Relaxed structures from a DFT study of a Si vacancy near the interface of Si3N4 on Si(001)

They can include metastable forms and reference structures, such as a clean host or a free molecule. Learned potentials proposed many of the starting structures, and made any amorphous part.

A periodic cell (H18N72Si162), relaxed in r2SCAN:
252
Lattice="11.5491 0 0 0 11.5491 0 0.5542 0.4135 28.1478" pbc="T T T"
N 6.872 3.526 0.045
N 11.408 5.025 0.108
Si 6.566 8.941 0.058
N 6.554 10.629 0.141
H 0.118 5.987 0.292
N 4.045 3.935 0.474
N 4.16 0.216 0.589
Si 9.722 0.447 0.842
Si 9.93 4.558 1
Si 9.724 8.461 0.986
Si 2.487 3.462 1.159
Si 5.647 3.795 1.229
Si 2.552 11.519 1.26
Si 2.821 7.716 1.353
Si 5.644 11.403 1.436
Si 5.217 7.82 1.562
Si 9.958 2.38 2.264
Si 2.137 5.656 2.377
Si 9.783 6.385 2.412
Si 5.89 5.799 2.537
Si 9.66 10.169 2.534
Si 5.988 1.915 2.601
Si 2.172 9.627 2.602
Si 2.278 1.814 2.728
Si 5.712 9.658 2.956
Si 0.202 6.036 3.745
Si 0.211 2.133 3.818
Si 8.007 2.202 3.781
Si 7.875 6.058 3.805
Si 0.133 9.814 3.838
Si 3.976 5.761 3.926
Si 7.824 9.853 3.977
Si 4.152 1.94 4.092
Si 3.835 9.708 4.26
Si 0.169 0.19 5.206
Si 7.896 0.287 5.237
Si 0.173 4.094 5.151
Si 7.864 4.131 5.21
Si 0.274 7.839 5.27
Si 7.886 7.893 5.271
Si 4.037 3.934 5.364
Si 3.976 7.674 5.38
Si 4.008 0.113 5.507
Si 9.806 4.055 6.538
Si 9.812 0.175 6.61
Si 2.05 3.968 6.622
Si 5.963 7.888 6.638
Si 9.848 7.853 6.575
Si 2.01 0.108 6.691
Si 6.018 0.253 6.686
Si 5.929 4.182 6.728
Si 2.158 7.636 6.831
Si 9.786 2.144 7.927
Si 9.828 5.946 7.938
Si 1.999 2.054 7.974
Si 5.937 2.203 8.002
Si 2.11 9.684 8.001
Si 6.01 9.83 7.962
Si 9.834 9.768 7.963
Si 5.865 6.156 8.198
Si 2.241 5.638 8.289
Si 3.949 2.172 9.28
Si 7.879 2.176 9.321
Si 7.906 6 9.324
Si 4.074 9.77 9.298
Si 7.911 9.763 9.343
Si 11.657 2.125 9.355
Si 11.716 5.875 9.352
Si 0.196 9.716 9.36
Si 3.707 4.277 10.369
Si 4.249 7.715 10.484
Si 4.016 0.195 10.592
Si 7.891 0.208 10.601
Si 11.709 11.7 10.625
Si 7.801 4.106 10.699
Si 0.237 7.777 10.735
Si 11.609 4.028 10.763
Si 7.958 7.853 10.756
Si 5.718 4.21 11.843
Si 2.104 0.182 11.941
Si 5.942 0.261 11.908
Si 2.043 4.074 12.04
Si 2.27 7.743 11.967
Si 9.794 11.675 11.966
Si 9.703 4.069 12.101
Si 9.867 7.79 12.117
Si 5.98 7.854 12.066
Si 5.803 2.232 13.2
Si 2.136 9.786 13.24
Si 5.985 9.898 13.248
Si 2.132 2.098 13.31
Si 9.769 2.062 13.266
Si 9.818 9.763 13.352
Si 2.149 5.922 13.545
Si 5.859 5.929 13.497
Si 9.795 5.921 13.588
Si 7.782 2.066 14.469
Si 4.059 10.014 14.544
Si 11.716 2.038 14.564
Si 7.867 9.746 14.654
Si 11.757 9.756 14.663
Si 4.005 2.213 14.751
Si 7.786 5.848 14.883
Si 11.774 5.932 14.953
Si 4.021 5.931 15.076
Si 7.817 11.75 15.869
Si 4.116 8.219 15.954
Si 11.664 11.721 15.972
Si 4.011 0.291 16.084
Si 7.858 3.753 16.056
Si 11.73 3.801 16.075
Si 7.755 7.87 16.119
Si 11.844 7.978 16.224
Si 3.995 3.816 16.547
H 9.601 9.783 17.106
Si 9.681 0.678 17.223
Si 9.802 3.163 17.251
Si 9.735 8.295 17.282
Si 5.9 8.534 17.449
Si 2.359 8.683 17.383
Si 6.021 11.71 17.366
Si 1.995 11.794 17.377
Si 6.17 3.226 17.631
Si 1.815 3.317 17.717
N 6.067 10.141 18.156
N 2.114 10.255 18.243
N 6.275 1.554 18.443
N 1.635 1.645 18.463
N 2.773 7.441 18.542
N 5.656 7.389 18.736
H 6.392 6.691 18.813
N 9.812 3.992 18.854
N 6.655 4.338 18.937
N 1.344 4.526 18.933
H 11.586 7.185 18.893
H 6.798 10.106 18.878
N 4.025 5.105 19.434
Si 4.182 6.839 19.404
N 11.134 9.89 19.411
Si 9.926 11.153 19.36
Si 1.357 7.338 19.534
Si 9.824 8.711 19.596
Si 8.234 4.065 19.658
Si 11.337 4.244 19.748
Si 1.246 10.153 19.777
Si 0.789 1.368 20.029
N 8.754 10.077 20.104
N 10.672 0.876 20.171
Si 6.421 1.687 20.207
Si 5.378 4.307 20.184
H 10.051 1.658 20.349
Si 2.477 4.897 20.26
N 1.633 8.74 20.544
N 7.835 2.617 20.6
N 0.512 2.921 20.649
N 5.116 2.71 20.699
N 1.748 6.337 20.812
N 1.592 11.539 20.799
H 4.011 10.252 20.872
N 9.307 7.762 20.976
H 6.142 8.681 21.023
N 8.403 5.045 21.076
N 4.159 7.179 21.182
N 10.959 5.061 21.262
N 6.002 0.565 21.502
Si 2.581 7.731 21.527
H 6.526 5.801 21.603
Si 8.362 9.222 21.59
N 5.788 5.109 21.663
Si 9.604 6.149 21.675
N 6.635 9.226 21.73
N 3.096 4.38 21.812
N 3.996 10.399 21.884
Si 11.257 3.479 22.038
Si 8.312 3.583 21.983
Si 4.897 1.798 22.155
Si 4.292 5.709 22.212
Si 2.658 11.477 22.225
Si 5.711 10.576 22.292
N 3.18 1.578 22.359
N 9.793 2.764 22.373
H 11.601 8.765 22.492
Si 2.513 3.109 22.834
H 11.039 11.548 22.813
N 11.314 7.97 23.05
N 2.416 8.081 23.115
N 0.829 3.04 23.216
N 8.975 9.541 23.227
N 9.293 6.416 23.412
N 8.004 3.807 23.698
N 5.448 2.029 23.821
Si 9.823 8.084 23.83
N 2.104 10.842 23.806
N 10.901 11.516 23.823
N 8.23 0.941 23.864
Si 9.115 2.41 23.898
N 4.225 5.945 23.919
Si 1.111 7.43 23.936
N 6.061 10.821 24.006
N 1.364 5.787 24.097
H 4.442 7.922 24.243
Si 9.235 11.077 24.186
Si 2.675 9.25 24.317
N 3.089 3.525 24.376
Si 6.597 0.879 24.453
H 0.6 5.275 24.529
Si 8.397 5.324 24.476
N 4.308 8.823 24.694
Si 11.995 2.744 24.843
Si 2.832 5.2 24.751
Si 0.81 11.539 24.785
N 7.049 6.297 24.889
Si 5.5 5.637 25.023
N 10.286 2.511 25.068
Si 4.472 2.791 25.074
N 1.412 8.436 25.329
Si 5.564 9.768 25.291
N 1.303 1.486 25.543
N 10.104 8.396 25.557
N 5.245 4.135 25.796
N 11.951 4.08 25.913
N 8.817 10.833 25.866
N 9.117 4.882 26.013
N 6.588 1.002 26.201
N 11.902 10.715 26.161
N 3.934 1.729 26.326
Si 10.309 3.719 26.25
N 6.991 8.835 26.292
Si 11.672 9.036 26.27
Si 6.776 7.07 26.449
Si 8.827 9.22 26.365
N 2.82 5.331 26.493
N 4.755 10.577 26.528
N 5.199 6.515 26.574
Si 5.045 0.629 27.014
Si 2.314 1.715 26.953
H 4.044 10.034 26.999
Si 4.449 5.058 27.078
Si 8.01 11.928 27.05
Si 1.422 4.572 27.171
H 10.243 3.244 27.631
Si 8.593 5.079 27.689
N 7.797 6.577 27.696
Si 12.006 11.073 27.842
N 9.045 1.301 27.938
N 2.064 3.18 27.951
N 11.608 9.243 28.039
N 2.044 11.884 28.014
H 7.764 2.971 28.144
H 8.389 7.306 28.084
H 2.987 8.308 28.071
N 8.851 8.997 28.077

A periodic cell (H18N72Si162), relaxed in r2SCAN:
252
Lattice="11.5491 0 0 0 11.5491 0 0.5542 0.4135 28.1478" pbc="T T T"
N 6.868 3.525 0.043
N 11.407 5.018 0.108
Si 6.569 8.941 0.058
N 6.556 10.63 0.135
H 0.114 5.981 0.291
N 4.043 3.929 0.474
N 4.158 0.214 0.584
Si 9.712 0.439 0.835
Si 9.926 4.549 0.995
Si 9.729 8.458 0.991
Si 2.486 3.453 1.158
Si 5.645 3.794 1.228
Si 2.551 11.512 1.254
Si 2.821 7.715 1.354
Si 5.646 11.407 1.427
Si 5.218 7.827 1.567
Si 9.966 2.361 2.25
Si 2.134 5.653 2.37
Si 9.775 6.375 2.407
Si 5.888 5.799 2.532
Si 9.64 10.179 2.537
Si 5.99 1.912 2.595
Si 2.172 9.629 2.603
Si 2.272 1.8 2.723
Si 5.713 9.674 2.951
Si 0.198 6.045 3.734
Si 0.211 2.146 3.819
Si 8.027 2.153 3.756
Si 7.872 6.035 3.803
Si 0.126 9.886 3.824
Si 3.971 5.756 3.918
Si 7.808 9.814 4.001
Si 4.148 1.924 4.08
Si 3.844 9.723 4.256
Si 7.91 0.254 5.25
Si 0.202 4.098 5.154
Si 7.916 4.07 5.158
Si 0.165 7.913 5.182
Si 0.218 0.243 5.258
Si 4.051 3.916 5.34
Si 7.798 7.84 5.31
Si 3.938 7.68 5.356
Si 4.022 0.117 5.524
Si 9.83 4.049 6.534
Si 9.836 0.168 6.614
Si 2.084 4.032 6.629
Si 6.008 4.007 6.625
Si 9.785 7.851 6.567
Si 6.028 0.144 6.708
Si 5.863 7.739 6.714
Si 2.023 7.853 6.66
Si 2.084 0.27 6.792
Si 9.89 2.137 7.918
Si 9.735 5.945 7.937
Si 6.041 2.102 8.011
Si 2.009 5.932 8.024
Si 5.972 9.714 8.001
Si 2.078 9.788 8.004
Si 9.809 9.759 7.965
Si 5.794 5.811 8.15
Si 2.208 2.238 8.161
Si 7.994 2.103 9.303
Si 7.821 5.905 9.332
Si 11.623 5.96 9.327
Si 4.026 9.761 9.322
Si 0.203 2.179 9.37
Si 7.891 9.707 9.354
Si 11.717 9.763 9.365
Si 4.256 2.271 9.532
Si 3.77 5.787 9.593
Si 4.072 0.184 10.616
Si 11.745 0.197 10.633
Si 7.921 11.7 10.611
Si 7.869 4.003 10.695
Si 11.708 4.106 10.731
Si 3.962 7.838 10.737
Si 7.845 7.784 10.747
Si 11.701 7.836 10.752
Si 5.766 3.848 11.781
Si 2.142 0.274 11.948
Si 2.236 4.329 11.857
Si 5.99 11.687 11.947
Si 9.827 11.666 11.97
Si 9.786 4.068 12.09
Si 5.883 7.766 12.093
Si 9.772 7.781 12.109
Si 2.08 7.912 12.146
Si 2.243 2.284 13.186
Si 5.905 2.071 13.279
Si 9.841 2.062 13.256
Si 5.982 9.795 13.29
Si 2.069 9.934 13.337
Si 5.783 5.756 13.4
Si 9.798 9.755 13.355
Si 9.77 5.911 13.582
Si 2.106 5.983 13.566
Si 7.881 2.017 14.506
Si 11.814 2.101 14.508
Si 4.049 10.021 14.569
Si 4.04 2.211 14.74
Si 7.867 9.716 14.679
Si 11.709 9.804 14.712
Si 7.732 5.79 14.83
Si 11.737 5.939 14.969
Si 4.008 5.909 15.057
Si 4.111 8.201 15.947
Si 7.856 11.714 15.902
Si 11.683 11.781 15.961
Si 4.016 0.3 16.094
Si 7.86 3.734 16.054
Si 11.73 3.81 16.077
Si 7.738 7.817 16.103
Si 11.832 7.992 16.235
Si 4.002 3.807 16.541
H 9.545 9.749 17.114
Si 9.707 0.69 17.239
Si 9.803 3.165 17.253
Si 9.714 8.263 17.286
Si 5.896 8.521 17.438
Si 2.357 8.67 17.382
Si 6.033 11.709 17.363
Si 2.006 11.792 17.381
Si 6.174 3.217 17.631
Si 1.82 3.314 17.718
N 6.067 10.131 18.142
N 2.115 10.247 18.239
N 6.281 1.548 18.446
N 1.639 1.643 18.467
N 2.772 7.431 18.543
N 5.655 7.386 18.734
H 6.394 6.693 18.818
N 9.818 3.994 18.855
N 6.66 4.332 18.934
N 1.349 4.522 18.936
H 11.587 7.176 18.898
H 6.793 10.092 18.868
N 4.028 5.099 19.434
Si 4.183 6.834 19.404
N 11.139 9.875 19.407
Si 9.94 11.146 19.365
Si 1.358 7.329 19.537
Si 9.825 8.701 19.595
Si 8.238 4.062 19.658
Si 11.342 4.242 19.75
Si 1.251 10.145 19.774
Si 0.794 1.363 20.034
N 8.76 10.073 20.102
N 10.68 0.862 20.192
Si 6.426 1.683 20.208
Si 5.383 4.302 20.182
Si 2.481 4.891 20.262
H 10.056 1.642 20.37
N 1.638 8.732 20.544
N 7.838 2.613 20.601
N 5.119 2.705 20.697
N 0.514 2.917 20.65
N 1.751 6.331 20.816
N 1.599 11.53 20.796
H 4.012 10.242 20.875
N 9.309 7.758 20.979
H 6.147 8.681 21.016
N 8.406 5.041 21.075
N 4.163 7.172 21.183
N 10.961 5.058 21.264
N 6.003 0.561 21.502
Si 2.584 7.724 21.528
H 6.528 5.796 21.602
Si 8.366 9.219 21.589
N 5.792 5.103 21.662
Si 9.606 6.145 21.676
N 6.638 9.223 21.727
N 3.1 4.373 21.813
N 3.999 10.393 21.885
Si 11.258 3.475 22.038
Si 8.313 3.581 21.983
Si 4.897 1.794 22.153
Si 4.295 5.703 22.212
Si 2.661 11.47 22.225
Si 5.714 10.571 22.29
N 3.181 1.572 22.358
N 9.794 2.762 22.373
H 11.601 8.76 22.492
Si 2.514 3.103 22.834
H 11.038 11.547 22.812
N 11.315 7.965 23.052
N 2.418 8.076 23.116
N 0.83 3.035 23.216
N 8.976 9.536 23.227
N 9.294 6.412 23.413
N 8.004 3.803 23.698
N 5.448 2.025 23.818
Si 9.824 8.079 23.831
N 2.105 10.836 23.807
N 10.901 11.512 23.822
N 8.231 0.936 23.863
Si 9.115 2.407 23.898
N 4.227 5.939 23.919
Si 1.113 7.425 23.936
N 6.063 10.815 24.004
N 1.365 5.783 24.097
H 4.446 7.917 24.242
Si 9.236 11.073 24.185
Si 2.678 9.245 24.318
Si 6.597 0.875 24.449
N 3.089 3.52 24.376
H 0.601 5.27 24.529
Si 8.398 5.319 24.476
N 4.311 8.817 24.695
Si 11.995 2.739 24.842
Si 2.833 5.195 24.75
Si 0.809 11.533 24.784
N 7.05 6.293 24.891
Si 5.502 5.632 25.024
N 10.286 2.507 25.068
Si 4.472 2.786 25.072
N 1.413 8.431 25.33
Si 5.566 9.764 25.291
N 1.301 1.48 25.542
N 10.104 8.39 25.559
N 5.245 4.13 25.796
N 11.952 4.076 25.912
N 8.817 10.829 25.864
N 9.117 4.877 26.013
N 6.586 0.999 26.196
N 11.899 10.708 26.161
N 3.932 1.723 26.322
Si 10.309 3.714 26.251
N 6.993 8.831 26.295
Si 11.672 9.029 26.27
Si 8.83 9.217 26.368
N 2.819 5.327 26.493
Si 6.777 7.067 26.451
N 4.755 10.572 26.525
N 5.2 6.51 26.577
Si 5.044 0.626 27.009
Si 2.313 1.709 26.951
H 4.046 10.028 26.998
Si 8.009 11.927 27.044
Si 4.448 5.053 27.078
Si 1.421 4.567 27.17
H 10.248 3.24 27.631
Si 8.592 5.075 27.687
N 7.799 6.575 27.697
Si 12.005 11.064 27.843
N 9.044 1.307 27.924
N 2.064 3.173 27.95
N 11.611 9.236 28.041
N 2.041 11.877 28.01
H 7.76 2.97 28.14
H 8.39 7.303 28.088
H 2.989 8.312 28.072
N 8.854 8.998 28.082

A periodic cell (H18N72Si162, charge +2), relaxed in r2SCAN:
252
Lattice="11.5491 0 0 0 11.5491 0 0.5542 0.4135 28.1478" pbc="T T T"
N 6.873 3.523 0.036
Si 6.566 8.943 0.035
N 11.416 5.018 0.11
N 6.566 10.631 0.133
H 0.094 5.996 0.248
N 4.043 3.925 0.471
N 4.161 0.214 0.582
Si 9.722 0.446 0.806
Si 9.929 4.552 0.978
Si 9.723 8.462 0.973
Si 2.487 3.445 1.144
Si 5.646 3.789 1.211
Si 2.554 11.508 1.24
Si 2.818 7.709 1.326
Si 5.651 11.403 1.414
Si 5.215 7.825 1.541
Si 9.973 2.36 2.222
Si 2.129 5.648 2.341
Si 9.776 6.385 2.382
Si 5.89 5.8 2.504
Si 9.637 10.189 2.514
Si 6 1.906 2.575
Si 2.164 9.619 2.578
Si 2.272 1.793 2.708
Si 5.715 9.663 2.933
Si 8.041 2.149 3.725
Si 0.192 6.045 3.7
Si 0.208 2.137 3.792
Si 7.877 6.041 3.769
Si 0.113 9.858 3.791
Si 3.971 5.757 3.882
Si 4.154 1.917 4.05
Si 7.811 9.826 3.977
Si 3.838 9.715 4.223
Si 0.184 4.101 5.107
Si 7.944 4.07 5.108
Si 0.164 0.217 5.204
Si 7.903 0.262 5.234
Si 0.182 7.895 5.169
Si 4.055 3.912 5.293
Si 3.956 7.675 5.324
Si 7.85 7.856 5.266
Si 4.009 0.108 5.489
Si 2.072 4.025 6.548
Si 6.031 4.022 6.539
Si 9.835 4.051 6.517
Si 9.813 0.168 6.614
Si 2.054 7.811 6.646
Si 5.913 7.807 6.626
Si 9.815 7.847 6.562
Si 6.004 0.147 6.688
Si 2.03 0.172 6.694
Si 9.816 2.147 7.916
Si 9.826 5.937 7.935
Si 2.015 2.165 7.977
Si 6.021 2.153 7.964
Si 2.093 5.868 8.014
Si 5.976 5.872 7.996
Si 2.07 9.744 7.991
Si 5.978 9.729 7.994
Si 9.809 9.756 7.958
Si 4.02 1.997 9.159
Si 7.925 2.136 9.33
Si 11.719 5.935 9.341
Si 7.909 5.951 9.314
Si 4.021 9.721 9.302
Si 7.893 9.726 9.349
Si 11.681 2.132 9.359
Si 4.046 5.87 9.351
Si 11.714 9.731 9.36
Si 4.02 0.162 10.615
Si 7.896 0.171 10.606
Si 11.714 0.162 10.63
Si 7.85 4.067 10.701
Si 11.736 4.058 10.724
Si 4.021 7.784 10.738
Si 7.875 7.811 10.75
Si 11.73 7.811 10.758
Si 5.959 0.219 11.923
Si 2.095 0.193 11.957
Si 5.885 4.122 12.049
Si 9.799 11.662 11.971
Si 9.792 4.074 12.108
Si 2.117 7.832 12.133
Si 5.926 7.838 12.113
Si 9.798 7.784 12.114
Si 2.044 4.09 12.187
Si 5.831 2.14 13.282
Si 9.806 2.057 13.256
Si 2.079 9.855 13.342
Si 5.974 9.876 13.286
Si 2.188 2.087 13.35
Si 9.797 9.756 13.361
Si 5.849 5.934 13.569
Si 9.798 5.923 13.597
Si 2.157 5.96 13.632
Si 7.84 2.055 14.504
Si 11.728 2.051 14.584
Si 4.048 10.027 14.581
Si 7.861 9.744 14.678
Si 11.709 9.781 14.716
Si 4.03 2.203 14.819
Si 7.806 5.843 14.919
Si 11.75 5.927 15.002
Si 4.027 5.934 15.156
Si 7.839 11.739 15.9
Si 4.123 8.234 15.99
Si 11.653 11.735 16.011
Si 4.019 0.279 16.137
Si 7.862 3.75 16.075
Si 11.729 3.8 16.102
Si 7.765 7.873 16.142
Si 11.842 7.989 16.253
Si 4 3.815 16.602
H 9.6 9.784 17.111
Si 9.681 0.689 17.264
Si 9.801 3.163 17.277
Si 9.738 8.299 17.31
Si 2.361 8.685 17.41
Si 6.037 11.709 17.394
Si 1.996 11.793 17.408
Si 5.912 8.536 17.478
Si 6.18 3.219 17.657
Si 1.815 3.311 17.747
N 6.097 10.14 18.175
N 2.105 10.252 18.259
N 1.634 1.644 18.48
N 6.291 1.554 18.454
N 2.771 7.433 18.549
N 5.656 7.38 18.742
H 6.398 6.692 18.84
N 9.812 3.999 18.863
N 6.659 4.338 18.944
N 1.343 4.527 18.941
H 11.587 7.178 18.899
H 6.816 10.105 18.91
N 4.025 5.098 19.433
Si 4.182 6.832 19.415
N 11.129 9.888 19.427
Si 9.923 11.15 19.396
Si 1.355 7.33 19.548
Si 9.82 8.711 19.62
Si 8.235 4.068 19.674
Si 11.338 4.248 19.763
Si 1.24 10.15 19.8
Si 0.786 1.368 20.054
N 8.747 10.076 20.119
N 10.667 0.88 20.189
Si 6.429 1.684 20.225
Si 5.378 4.302 20.194
Si 2.479 4.892 20.272
H 10.046 1.655 20.394
N 7.839 2.617 20.609
N 1.633 8.732 20.551
N 5.116 2.703 20.699
N 0.513 2.925 20.658
N 1.752 6.331 20.822
N 1.587 11.535 20.812
H 4.01 10.258 20.872
N 9.3 7.758 20.984
N 8.404 5.045 21.086
H 6.126 8.649 21.055
N 4.162 7.173 21.186
N 10.96 5.064 21.269
N 6.002 0.558 21.506
Si 2.585 7.727 21.536
H 6.53 5.795 21.609
Si 8.351 9.213 21.606
N 5.79 5.106 21.667
Si 9.605 6.148 21.686
N 6.627 9.216 21.739
N 3.103 4.373 21.816
N 3.994 10.394 21.885
Si 11.257 3.482 22.049
Si 8.312 3.584 21.995
Si 4.893 1.792 22.158
Si 4.295 5.704 22.221
Si 2.66 11.472 22.237
Si 5.707 10.569 22.295
N 3.178 1.573 22.361
N 9.794 2.766 22.379
H 11.603 8.772 22.506
Si 2.514 3.104 22.84
H 11.039 11.549 22.809
N 11.314 7.966 23.05
N 2.418 8.076 23.121
N 0.83 3.035 23.22
N 8.973 9.535 23.233
N 9.296 6.413 23.418
N 8.002 3.803 23.706
N 5.448 2.028 23.818
Si 9.826 8.079 23.834
N 2.105 10.835 23.812
N 10.9 11.515 23.818
N 8.23 0.937 23.86
Si 9.113 2.407 23.904
N 4.226 5.943 23.924
Si 1.111 7.423 23.937
N 6.059 10.818 24.006
N 1.364 5.781 24.094
H 4.444 7.916 24.249
Si 9.236 11.075 24.181
Si 2.677 9.243 24.323
Si 6.596 0.877 24.446
N 3.089 3.523 24.38
H 0.599 5.267 24.521
Si 8.397 5.322 24.478
N 4.309 8.817 24.699
Si 11.992 2.737 24.844
Si 2.831 5.197 24.751
Si 0.807 11.532 24.781
N 7.05 6.297 24.891
Si 5.503 5.634 25.024
N 10.284 2.505 25.075
Si 4.474 2.79 25.072
N 1.413 8.426 25.333
Si 5.564 9.766 25.289
N 1.299 1.478 25.541
N 10.105 8.388 25.561
N 5.248 4.131 25.797
N 11.952 4.077 25.91
N 8.821 10.832 25.862
N 9.12 4.883 26.014
N 6.586 1.001 26.194
Si 10.31 3.719 26.25
N 11.896 10.705 26.156
N 3.933 1.725 26.322
N 6.994 8.834 26.294
Si 11.672 9.026 26.266
Si 6.776 7.068 26.449
Si 8.832 9.219 26.359
N 2.82 5.329 26.494
N 4.762 10.57 26.533
N 5.201 6.512 26.58
Si 2.313 1.709 26.942
Si 5.045 0.627 27.003
H 4.035 10.034 26.988
Si 8.011 11.93 27.033
Si 4.449 5.054 27.073
Si 1.423 4.567 27.163
H 10.253 3.258 27.637
Si 8.589 5.08 27.679
N 7.794 6.578 27.703
Si 12.009 11.06 27.831
N 9.042 1.315 27.918
N 2.061 3.172 27.948
H 2.983 8.309 28.047
N 11.614 9.237 28.041
N 2.042 11.876 28.005
H 7.763 2.968 28.122
H 8.396 7.306 28.077
N 8.852 8.998 28.074
